Relaxed structures from a DFT study of CH3C(CH2)N adsorbed on Si-terminated TaSi2(10-12)

They can include metastable forms and reference structures, such as a clean host or a free molecule. Learned potentials proposed many of the starting structures, and made any amorphous part.

A slab (C3H5NSi60Ta27), relaxed in rev-vdW-DF2 with the first 45 atoms held:
96
Lattice="14.3049 0 0 -4.6427 10.6756 0 0 0 25" pbc="T T F"
Si 10.787 1.638 6
Si 6.519 2.264 6.038
Si -0.298 5.197 6
Si 9.74 5.822 6.038
Si 2.923 8.755 6
Si -1.344 9.381 6.038
Si 13.721 0.529 6.488
Si 2.636 4.087 6.488
Si 5.857 7.646 6.488
Ta 8.317 0.564 6.88
Si 4.068 1.101 6.86
Ta 11.538 4.123 6.88
Si 7.289 4.66 6.86
Ta 0.454 7.681 6.88
Si 10.509 8.218 6.86
Ta 0.257 3.004 7.31
Ta 3.478 6.563 7.31
Ta 6.698 10.121 7.31
Ta 1.67 0.107 7.74
Ta 4.891 3.665 7.74
Ta 8.112 7.224 7.74
Si 9.069 3.049 7.759
Si -2.015 6.607 7.759
Si 1.205 10.166 7.759
Si 12.182 1.921 8.132
Si 1.098 5.48 8.132
Si 4.319 9.038 8.132
Si 6.761 2.045 8.581
Si 2.493 2.671 8.62
Si 9.981 5.604 8.581
Si 5.714 6.229 8.62
Si -1.103 9.162 8.581
Si 8.935 9.788 8.62
Si 9.695 0.936 9.069
Si -1.389 4.494 9.069
Si 1.831 8.053 9.069
Si 0.042 1.508 9.442
Si 3.263 5.067 9.442
Si 6.483 8.625 9.442
Ta 4.291 0.971 9.461
Ta 7.512 4.53 9.461
Ta 10.733 8.088 9.461
Ta 10.536 3.411 9.891
Ta -0.548 6.97 9.891
Ta 2.672 10.528 9.891
Ta 11.95 0.512 10.332
Si 5.063 3.445 10.316
Ta 0.863 4.075 10.293
Si 8.259 6.998 10.31
Ta 4.083 7.631 10.293
Si -2.822 10.552 10.334
Si 8.183 2.326 10.702
Si 11.403 5.877 10.683
Si 0.323 9.441 10.697
Si 2.709 2.486 11.216
Si 12.788 3.066 11.175
Si 1.681 6.642 11.164
Si 9.176 9.562 11.17
Si 4.92 10.197 11.169
Si 5.921 6.01 11.255
Si 5.653 1.339 11.741
Si 8.86 4.911 11.723
Si -2.2 8.449 11.686
Ta 3.493 4.986 12.011
Ta 6.709 8.503 12.02
Ta 0.344 1.377 12.08
Si 10.391 1.936 12.17
Si -0.696 5.482 12.209
Si 2.557 9.024 12.183
Ta 3.315 0.266 12.446
Ta 6.548 3.783 12.405
Ta 9.766 7.317 12.376
Ta 7.921 0.91 12.848
Ta 11.139 4.457 12.813
Si 1.082 3.874 12.913
Si 4.35 7.402 12.933
Ta 0.043 8.043 12.851
Si 12.288 0.204 13.04
Si 4.174 2.751 13.156
Si 7.347 6.213 13.251
Si 9.755 9.647 13.511
Si 12.675 2.566 13.596
Si 8.879 3.306 13.615
Si 1.729 6.255 13.578
Si -2.215 6.841 13.617
Si 4.964 9.802 13.572
Si 1.08 10.352 13.62
N 1.357 0.283 13.652
C 2.433 0.342 14.524
C 3.172 1.656 14.587
H 2.424 2.467 14.735
H 3.9 1.621 15.409
H -2.489 9.099 15.48
C -2.155 10.118 15.726
H -1.132 10.053 16.121
H -2.812 10.517 16.521

A slab (C3H5NSi60Ta27), relaxed in rev-vdW-DF2 with the first 45 atoms held:
96
Lattice="14.3049 0 0 -4.6427 10.6756 0 0 0 25" pbc="T T F"
Si 10.787 1.638 6
Si 6.519 2.264 6.038
Si -0.298 5.197 6
Si 9.74 5.822 6.038
Si 2.923 8.755 6
Si -1.344 9.381 6.038
Si 13.721 0.529 6.488
Si 2.636 4.087 6.488
Si 5.857 7.646 6.488
Ta 8.317 0.564 6.88
Si 4.068 1.101 6.86
Ta 11.538 4.123 6.88
Si 7.289 4.66 6.86
Ta 0.454 7.681 6.88
Si 10.509 8.218 6.86
Ta 0.257 3.004 7.31
Ta 3.478 6.563 7.31
Ta 6.698 10.121 7.31
Ta 1.67 0.107 7.74
Ta 4.891 3.665 7.74
Ta 8.112 7.224 7.74
Si 9.069 3.049 7.759
Si -2.015 6.607 7.759
Si 1.205 10.166 7.759
Si 12.182 1.921 8.132
Si 1.098 5.48 8.132
Si 4.319 9.038 8.132
Si 6.761 2.045 8.581
Si 2.493 2.671 8.62
Si 9.981 5.604 8.581
Si 5.714 6.229 8.62
Si -1.103 9.162 8.581
Si 8.935 9.788 8.62
Si 9.695 0.936 9.069
Si -1.389 4.494 9.069
Si 1.831 8.053 9.069
Si 0.042 1.508 9.442
Si 3.263 5.067 9.442
Si 6.483 8.625 9.442
Ta 4.291 0.971 9.461
Ta 7.512 4.53 9.461
Ta 10.733 8.088 9.461
Ta 10.536 3.411 9.891
Ta -0.548 6.97 9.891
Ta 2.672 10.528 9.891
Ta 11.951 0.505 10.294
Si 5.038 3.438 10.308
Ta 0.863 4.066 10.295
Ta 4.09 7.629 10.326
Si -2.817 10.551 10.313
Si 8.292 7.001 10.363
Si 8.18 2.32 10.684
Si 11.394 5.877 10.708
Si 0.312 9.444 10.695
Si 2.701 2.453 11.248
Si 12.77 3.071 11.162
Si 5.96 6.003 11.161
Si 1.701 6.634 11.16
Si 9.181 9.581 11.245
Si 4.918 10.193 11.171
Si 5.638 1.347 11.717
Si 8.871 4.887 11.713
Si -2.228 8.46 11.736
Ta 0.29 1.414 12.019
Ta 3.491 4.946 12.023
Ta 6.744 8.518 12.067
Si 10.399 1.915 12.187
Si -0.662 5.459 12.181
Si 2.525 9.047 12.173
Ta 3.319 0.228 12.391
Ta 6.547 3.751 12.37
Ta 9.722 7.366 12.575
Ta 7.91 0.897 12.815
Ta 0.058 8.03 12.831
Si 12.185 0.304 12.911
Si 1.132 3.844 12.935
Ta 11.133 4.473 12.852
Si 4.404 7.333 13.014
Si 4.133 2.651 13.242
Si -3.668 9.816 13.236
Si 6.514 6.083 13.493
Si 12.826 2.69 13.573
Si 8.878 3.23 13.612
Si 1.755 6.263 13.565
Si -2.124 6.83 13.623
N 7.747 7.445 13.645
Si 4.837 9.716 13.59
Si 1.008 10.425 13.614
C 8.595 7.666 14.738
H 9.182 5.592 14.783
C 9.449 6.617 15.05
H 8.19 9.778 15.065
C 8.449 8.868 15.62
H 10.192 6.733 15.84
H 9.359 9.039 16.209
H 7.62 8.662 16.322

A slab (C3H5NSi60Ta27), relaxed in rev-vdW-DF2 with the first 45 atoms held:
96
Lattice="14.3049 0 0 -4.6427 10.6756 0 0 0 25" pbc="T T F"
Si 10.787 1.638 6
Si 6.519 2.264 6.038
Si -0.298 5.197 6
Si 9.74 5.822 6.038
Si 2.923 8.755 6
Si -1.344 9.381 6.038
Si 13.721 0.529 6.488
Si 2.636 4.087 6.488
Si 5.857 7.646 6.488
Ta 8.317 0.564 6.88
Si 4.068 1.101 6.86
Ta 11.538 4.123 6.88
Si 7.289 4.66 6.86
Ta 0.454 7.681 6.88
Si 10.509 8.218 6.86
Ta 0.257 3.004 7.31
Ta 3.478 6.563 7.31
Ta 6.698 10.121 7.31
Ta 1.67 0.107 7.74
Ta 4.891 3.665 7.74
Ta 8.112 7.224 7.74
Si 9.069 3.049 7.759
Si -2.015 6.607 7.759
Si 1.205 10.166 7.759
Si 12.182 1.921 8.132
Si 1.098 5.48 8.132
Si 4.319 9.038 8.132
Si 6.761 2.045 8.581
Si 2.493 2.671 8.62
Si 9.981 5.604 8.581
Si 5.714 6.229 8.62
Si -1.103 9.162 8.581
Si 8.935 9.788 8.62
Si 9.695 0.936 9.069
Si -1.389 4.494 9.069
Si 1.831 8.053 9.069
Si 0.042 1.508 9.442
Si 3.263 5.067 9.442
Si 6.483 8.625 9.442
Ta 4.291 0.971 9.461
Ta 7.512 4.53 9.461
Ta 10.733 8.088 9.461
Ta 10.536 3.411 9.891
Ta -0.548 6.97 9.891
Ta 2.672 10.528 9.891
Ta 11.95 0.513 10.332
Si 5.063 3.445 10.316
Ta 0.863 4.075 10.293
Si 8.259 6.998 10.311
Ta 4.083 7.631 10.293
Si -2.822 10.552 10.334
Si 8.182 2.327 10.702
Si 11.403 5.877 10.683
Si 0.323 9.441 10.696
Si 2.71 2.485 11.216
Si 12.788 3.065 11.175
Si 1.682 6.642 11.164
Si 9.176 9.562 11.17
Si 4.92 10.198 11.169
Si 5.921 6.011 11.254
Si 5.651 1.34 11.742
Si 8.859 4.912 11.723
Si -2.2 8.449 11.685
Ta 3.493 4.986 12.01
Ta 6.708 8.504 12.02
Ta 0.344 1.378 12.079
Si 10.39 1.935 12.169
Si -0.696 5.481 12.209
Si 2.557 9.024 12.182
Ta 3.316 0.265 12.446
Ta 6.547 3.783 12.405
Ta 9.767 7.317 12.377
Ta 7.92 0.911 12.848
Ta 11.139 4.456 12.813
Ta 0.043 8.043 12.849
Si 1.085 3.874 12.914
Si 4.35 7.402 12.933
Si 12.288 0.204 13.04
Si 4.173 2.751 13.158
Si 7.346 6.214 13.251
Si 9.754 9.648 13.511
Si 12.674 2.564 13.597
Si 8.878 3.306 13.614
Si 1.727 6.252 13.577
Si -2.214 6.839 13.616
Si 4.964 9.803 13.572
Si 1.08 10.351 13.619
N 1.357 0.282 13.651
C 2.431 0.343 14.525
C 3.17 1.656 14.588
H 2.423 2.468 14.734
H 3.897 1.621 15.411
H -2.485 9.098 15.474
C -2.16 10.118 15.725
H -1.14 10.062 16.13
H -2.827 10.512 16.515

A slab (C3H5NSi60Ta27), relaxed in rev-vdW-DF2 with the first 45 atoms held:
96
Lattice="14.3049 0 0 -4.6427 10.6756 0 0 0 25" pbc="T T F"
Si 10.787 1.638 6
Si 6.519 2.264 6.038
Si -0.298 5.197 6
Si 9.74 5.822 6.038
Si 2.923 8.755 6
Si -1.344 9.381 6.038
Si 13.721 0.529 6.488
Si 2.636 4.087 6.488
Si 5.857 7.646 6.488
Ta 8.317 0.564 6.88
Si 4.068 1.101 6.86
Ta 11.538 4.123 6.88
Si 7.289 4.66 6.86
Ta 0.454 7.681 6.88
Si 10.509 8.218 6.86
Ta 0.257 3.004 7.31
Ta 3.478 6.563 7.31
Ta 6.698 10.121 7.31
Ta 1.67 0.107 7.74
Ta 4.891 3.665 7.74
Ta 8.112 7.224 7.74
Si 9.069 3.049 7.759
Si -2.015 6.607 7.759
Si 1.205 10.166 7.759
Si 12.182 1.921 8.132
Si 1.098 5.48 8.132
Si 4.319 9.038 8.132
Si 6.761 2.045 8.581
Si 2.493 2.671 8.62
Si 9.981 5.604 8.581
Si 5.714 6.229 8.62
Si -1.103 9.162 8.581
Si 8.935 9.788 8.62
Si 9.695 0.936 9.069
Si -1.389 4.494 9.069
Si 1.831 8.053 9.069
Si 0.042 1.508 9.442
Si 3.263 5.067 9.442
Si 6.483 8.625 9.442
Ta 4.291 0.971 9.461
Ta 7.512 4.53 9.461
Ta 10.733 8.088 9.461
Ta 10.536 3.411 9.891
Ta -0.548 6.97 9.891
Ta 2.672 10.528 9.891
Ta 11.947 0.514 10.294
Si 5.04 3.437 10.311
Ta 0.869 4.075 10.345
Si 8.288 7.019 10.315
Ta 4.088 7.628 10.297
Si -2.825 10.561 10.313
Si 8.207 2.304 10.666
Si 11.39 5.888 10.704
Si 0.313 9.436 10.683
Si 2.748 2.455 11.172
Si 12.782 3.088 11.18
Si 5.948 6.019 11.221
Si 1.706 6.634 11.172
Si 4.896 10.199 11.163
Si 9.144 9.577 11.259
Si 5.661 1.313 11.668
Si -2.239 8.483 11.726
Si 8.848 4.923 11.774
Ta 0.277 1.405 12.026
Ta 6.712 8.551 12.008
Ta 3.585 4.978 12.091
Si 10.411 1.925 12.189
Si -0.71 5.506 12.167
Si 2.505 9.045 12.205
Ta 6.564 3.737 12.338
Ta 3.331 0.224 12.378
Ta 9.747 7.35 12.415
Ta 7.906 0.927 12.833
Ta 0.039 8.027 12.81
Si 12.205 0.29 12.931
Ta 11.129 4.478 12.853
Si 4.322 7.472 12.909
Si 1.265 3.741 13.063
Si 7.274 6.324 13.239
Si -3.744 9.785 13.264
Si 3.46 2.583 13.509
Si 12.791 2.668 13.581
Si 8.899 3.263 13.608
N 4.846 3.832 13.638
Si 1.531 6.112 13.572
Si -2.221 6.875 13.615
Si 4.97 9.848 13.585
Si 1.004 10.42 13.626
C 4.853 4.936 14.467
C 6.198 5.594 14.733
H 6.82 4.854 15.278
H 6.05 6.449 15.417
H 2.968 4.465 15.458
C 3.905 5.014 15.634
H 3.66 6.057 15.883
H 4.401 4.57 16.518
